Relaxed structures: Li2MgSnTe4

In Li2MgSnTe4, every Te atom was replaced by S or Se. Each began in the structure of Li2MgSnTe4, and the atoms and the lattice relaxed within its symmetry.

Li2MgSnTe4 (I-4), relaxed in HSE06 (VASP):
{"group": "I-4", "cell": {"a": 6.482, "c": 12.511}, "sites": [["Li", "2a", 0, 0, 0], ["Li", "2d", 0, 0.5, 0.75], ["Mg", "2b", 0, 0, 0.5], ["Sn", "2c", 0, 0.5, 0.25], ["Te", "8g", 0.2437, 0.2502, 0.1237]]}

Li2MgSnTe4 (I-4), relaxed in LDA (SIESTA):
{"group": "I-4", "cell": {"a": 6.364, "c": 12.403}, "sites": [["Li", "2a", 0, 0, 0], ["Li", "2d", 0, 0.5, 0.75], ["Mg", "2b", 0, 0, 0.5], ["Sn", "2c", 0, 0.5, 0.25], ["Te", "8g", 0.2407, 0.7545, 0.8773]]}

Li2MgSnS4 (I-4), relaxed in LDA (SIESTA):
{"group": "I-4", "cell": {"a": 5.576, "c": 11.006}, "sites": [["Li", "2a", 0, 0, 0], ["Li", "2d", 0, 0.5, 0.75], ["Mg", "2b", 0, 0, 0.5], ["S", "8g", 0.2438, 0.7544, 0.8758], ["Sn", "2c", 0, 0.5, 0.25]]}

Li2MgSnSe4 (I-4), relaxed in HSE06 (VASP):
{"group": "I-4", "cell": {"a": 5.974, "c": 11.557}, "sites": [["Li", "2a", 0, 0, 0], ["Li", "2d", 0, 0.5, 0.75], ["Mg", "2b", 0, 0, 0.5], ["Se", "8g", 0.2437, 0.252, 0.1243], ["Sn", "2c", 0, 0.5, 0.25]]}

Li2MgSnSe4 (I-4), relaxed in LDA (SIESTA):
{"group": "I-4", "cell": {"a": 5.875, "c": 11.5}, "sites": [["Li", "2a", 0, 0, 0], ["Li", "2d", 0, 0.5, 0.75], ["Mg", "2b", 0, 0, 0.5], ["Se", "8g", 0.2413, 0.754, 0.8768], ["Sn", "2c", 0, 0.5, 0.25]]}
